Relaxed structures: CsK2RhO2

Biaxial strain was applied to CsK2RhO2 in the (001) plane. Positive strain is tensile. Indices refer to the conventional cell of the ordered crystal (I4/mmm). The atoms and the rest of the lattice relaxed, so that the only stress is the imposed one.

CsK2RhO2 (I4/mmm), spin-polarized, relaxed in HSE06 (VASP):
{"group": "I4/mmm", "cell": {"a": 5.388, "c": 9.943}, "sites": [["Cs", "2a", 0, 0, 0], ["K", "4d", 0, 0.5, 0.25], ["O", "4e", 0, 0, 0.3113], ["Rh", "2b", 0, 0, 0.5]]}

CsK2RhO2 (I4/mmm), spin-polarized, relaxed in PBEsol (GPAW):
{"group": "I4/mmm", "cell": {"a": 5.304, "c": 9.815}, "sites": [["Cs", "2a", 0, 0, 0], ["K", "4d", 0, 0.5, 0.25], ["O", "4e", 0, 0, 0.3085], ["Rh", "2b", 0, 0, 0.5]]}

CsK2RhO2 (I4/mmm), +1% biaxial strain in the (001) plane, spin-polarized, relaxed in HSE06 (VASP):
{"group": "I4/mmm", "cell": {"a": 5.441, "c": 9.865}, "sites": [["Cs", "2a", 0, 0, 0], ["K", "4d", 0, 0.5, 0.25], ["O", "4e", 0, 0, 0.3098], ["Rh", "2b", 0, 0, 0.5]]}

CsK2RhO2 (I4/mmm), +1% biaxial strain in the (001) plane, spin-polarized, relaxed in PBEsol (GPAW):
{"group": "I4/mmm", "cell": {"a": 5.357, "c": 9.749}, "sites": [["Cs", "2a", 0, 0, 0], ["K", "4d", 0, 0.5, 0.25], ["O", "4e", 0, 0, 0.3072], ["Rh", "2b", 0, 0, 0.5]]}

CsK2RhO2 (I4/mmm), +1% biaxial strain in the (001) plane, spin-polarized, relaxed in r2SCAN (VASP):
{"group": "I4/mmm", "cell": {"a": 5.396, "c": 9.853}, "sites": [["Cs", "2a", 0, 0, 0], ["K", "4d", 0, 0.5, 0.25], ["O", "4e", 0, 0, 0.3085], ["Rh", "2b", 0, 0, 0.5]]}

CsK2RhO2 (I4/mmm), +2% biaxial strain in the (001) plane, spin-polarized, relaxed in HSE06 (VASP):
{"group": "I4/mmm", "cell": {"a": 5.495, "c": 9.797}, "sites": [["Cs", "2a", 0, 0, 0], ["K", "4d", 0, 0.5, 0.25], ["O", "4e", 0, 0, 0.3085], ["Rh", "2b", 0, 0, 0.5]]}

CsK2RhO2 (I4/mmm), +2% biaxial strain in the (001) plane, spin-polarized, relaxed in PBEsol (GPAW):
{"group": "I4/mmm", "cell": {"a": 5.41, "c": 9.691}, "sites": [["Cs", "2a", 0, 0, 0], ["K", "4d", 0, 0.5, 0.25], ["O", "4e", 0, 0, 0.3061], ["Rh", "2b", 0, 0, 0.5]]}

CsK2RhO2 (I4/mmm), +2% biaxial strain in the (001) plane, spin-polarized, relaxed in r2SCAN (VASP):
{"group": "I4/mmm", "cell": {"a": 5.45, "c": 9.794}, "sites": [["Cs", "2a", 0, 0, 0], ["K", "4d", 0, 0.5, 0.25], ["O", "4e", 0, 0, 0.3074], ["Rh", "2b", 0, 0, 0.5]]}

CsK2RhO2 (I4/mmm), +3% biaxial strain in the (001) plane, spin-polarized, relaxed in HSE06 (VASP):
{"group": "I4/mmm", "cell": {"a": 5.549, "c": 9.738}, "sites": [["Cs", "2a", 0, 0, 0], ["K", "4d", 0, 0.5, 0.25], ["O", "4e", 0, 0, 0.3074], ["Rh", "2b", 0, 0, 0.5]]}

CsK2RhO2 (I4/mmm), +3% biaxial strain in the (001) plane, spin-polarized, relaxed in PBEsol (GPAW):
{"group": "I4/mmm", "cell": {"a": 5.463, "c": 9.641}, "sites": [["Cs", "2a", 0, 0, 0], ["K", "4d", 0, 0.5, 0.25], ["O", "4e", 0, 0, 0.3052], ["Rh", "2b", 0, 0, 0.5]]}

CsK2RhO2 (I4/mmm), +3% biaxial strain in the (001) plane, spin-polarized, relaxed in r2SCAN (VASP):
{"group": "I4/mmm", "cell": {"a": 5.503, "c": 9.742}, "sites": [["Cs", "2a", 0, 0, 0], ["K", "4d", 0, 0.5, 0.25], ["O", "4e", 0, 0, 0.3064], ["Rh", "2b", 0, 0, 0.5]]}

CsK2RhO2 (I4/mmm), +3% biaxial strain in the (001) plane, other dimensions held, spin-polarized, relaxed in HSE06 (VASP):
{"group": "I4/mmm", "cell": {"a": 5.549, "c": 9.947}, "sites": [["Cs", "2a", 0, 0, 0], ["K", "4d", 0, 0.5, 0.25], ["O", "4e", 0, 0, 0.311], ["Rh", "2b", 0, 0, 0.5]]}

CsK2RhO2 (I4/mmm), +3% biaxial strain in the (001) plane, other dimensions held, spin-polarized, relaxed in PBEsol (GPAW):
{"group": "I4/mmm", "cell": {"a": 5.463, "c": 9.815}, "sites": [["Cs", "2a", 0, 0, 0], ["K", "4d", 0, 0.5, 0.25], ["O", "4e", 0, 0, 0.3082], ["Rh", "2b", 0, 0, 0.5]]}

CsK2RhO2 (I4/mmm), +3% biaxial strain in the (001) plane, other dimensions held, spin-polarized, relaxed in r2SCAN (VASP):
{"group": "I4/mmm", "cell": {"a": 5.503, "c": 9.924}, "sites": [["Cs", "2a", 0, 0, 0], ["K", "4d", 0, 0.5, 0.25], ["O", "4e", 0, 0, 0.3095], ["Rh", "2b", 0, 0, 0.5]]}
